Relaxed structures: Zn0.4375Cd0.5625Se/Hg0.4375Cd0.25Mg0.3125S0.875Se0.125 on Zn0.5Cd0.5Se(001)

Each layer is strained to the substrate's lattice, and an alloy is one quasirandom cell.

Bulk Hg0.4375Cd0.25Mg0.3125S0.875Se0.125, strained in its (001) plane (4 Cd, 7 Hg, 5 Mg, 14 S and 2 Se atoms), relaxed in r2SCAN+rVV10:
32
Lattice="8.317 0 0 0 8.317 0 0 0 11.5757" pbc="T T T"
Mg 4.216 4.212 0.632
Cd 8.272 4.163 0.691
Mg 4.157 8.31 0.688
Hg 0.025 8.268 0.755
S 6.165 4.181 2.092
Se 2.149 4.263 2.124
S 6.153 8.288 2.112
S 2.183 8.226 2.154
Cd 6.147 2.082 3.526
Hg 2.178 2.047 3.555
Cd 6.197 6.228 3.616
Mg 2.093 6.299 3.664
Se 8.303 2.067 5.043
S 0.03 6.246 4.976
S 4.099 6.137 5.066
S 4.189 2.131 5.15
Mg 4.157 4.158 6.536
Hg 4.137 8.267 6.481
Hg 0.042 4.224 6.576
Hg 0.018 8.238 6.592
S 6.17 4.191 7.933
S 2.179 4.251 7.997
S 6.208 8.294 7.988
S 2.104 8.255 8.057
Hg 2.113 2.114 9.418
Hg 6.201 2.094 9.407
Mg 2.089 6.237 9.445
Cd 6.184 6.233 9.448
S 0.031 6.216 10.768
S 8.312 2.06 10.858
S 4.088 6.269 10.883
S 4.165 2.089 10.981

A superlattice of the two layers (21 Cd, 9 Hg, 8 Mg, 20 S, 28 Se and 10 Zn atoms), relaxed in r2SCAN:
96
Lattice="8.317 0 0 0 8.317 0 0 0 35.1908" pbc="T T T"
Cd 4.141 0.008 0.687
Zn 0.028 4.213 0.709
Cd 4.122 4.162 0.711
Zn 0.022 8.268 0.69
Se 6.351 4.185 2.119
Se 6.349 8.293 2.093
Se 1.972 0.086 2.176
Se 1.955 4.068 2.224
Zn 2.004 2.051 3.642
Cd 6.288 2.065 3.68
Cd 2.034 6.256 3.7
Cd 6.298 6.254 3.733
Se 4.023 2.074 5.047
Se 0.12 1.957 5.212
Se 4.157 6.233 5.24
Se 0.015 6.349 5.381
Cd 0.035 4.1 6.729
Zn 0.036 0.044 6.759
Cd 4.104 0.059 6.764
Cd 4.092 4.09 6.756
Se 6.352 0.121 8.168
Se 1.946 0.001 8.301
Se 6.242 4.041 8.273
Se 2.043 4.157 8.407
Zn 2.006 2.053 9.678
Zn 6.316 2.052 9.672
Zn 2.001 6.263 9.693
Cd 6.319 6.268 9.684
Se 4.158 2.039 10.873
Se 4.042 6.253 11.014
Se 0.004 2.069 11.137
Se 0.122 6.236 11.274
Cd 4.101 4.093 12.503
Zn 0.037 0.039 12.567
Cd 4.093 0.043 12.561
Zn 0.034 4.107 12.568
Se 6.329 0.017 13.929
Se 6.318 4.134 13.928
Se 1.963 0.119 14.096
Se 1.98 4.011 14.077
Cd 2.068 6.218 15.523
Cd 6.247 6.242 15.496
Zn 2.052 2.066 15.587
Cd 6.231 2.068 15.567
Se 0.089 2.064 17.05
Se 4.04 2.06 17.052
Se 8.301 6.226 17.11
Se 4.171 6.256 17.104
Mg 4.202 4.151 18.529
Mg 4.134 0.003 18.601
Hg 0.025 0.003 18.733
Cd 8.28 4.125 18.668
S 6.123 0.002 20.039
S 6.138 4.145 20.013
Se 2.174 4.279 20.066
S 2.199 8.238 20.106
Hg 2.191 2.067 21.499
Cd 6.141 2.082 21.496
Cd 6.191 6.227 21.507
Mg 2.1 6.313 21.61
S 0.021 6.253 22.886
Se 8.313 2.07 22.98
S 4.109 6.144 22.988
S 4.186 2.138 23.104
Hg 4.146 8.265 24.412
Hg 0.041 4.237 24.5
Mg 4.151 4.174 24.451
Hg 0.03 8.235 24.526
S 6.161 4.196 25.843
S 2.187 4.257 25.913
S 6.216 8.302 25.914
S 2.118 8.253 25.987
Hg 2.135 2.121 27.342
Hg 6.191 2.108 27.327
Mg 2.126 6.233 27.362
Cd 6.183 6.233 27.36
S 0.05 6.216 28.635
S 0.001 2.076 28.751
S 4.101 6.25 28.815
S 4.172 2.078 28.928
Cd 8.282 4.183 30.147
Mg 4.22 4.201 30.154
Hg 0.029 8.263 30.185
Mg 4.161 8.283 30.195
S 6.199 4.215 31.577
Se 2.13 4.284 31.614
S 2.154 8.211 31.618
S 6.191 8.27 31.578
Hg 2.099 2.044 32.998
Cd 6.236 2.085 32.955
Cd 6.287 6.242 33.132
Mg 2.044 6.312 33.154
S 4.1 6.242 34.444
S 4.201 2.087 34.455
Se 8.302 2.082 34.604
S 0.067 6.244 34.623
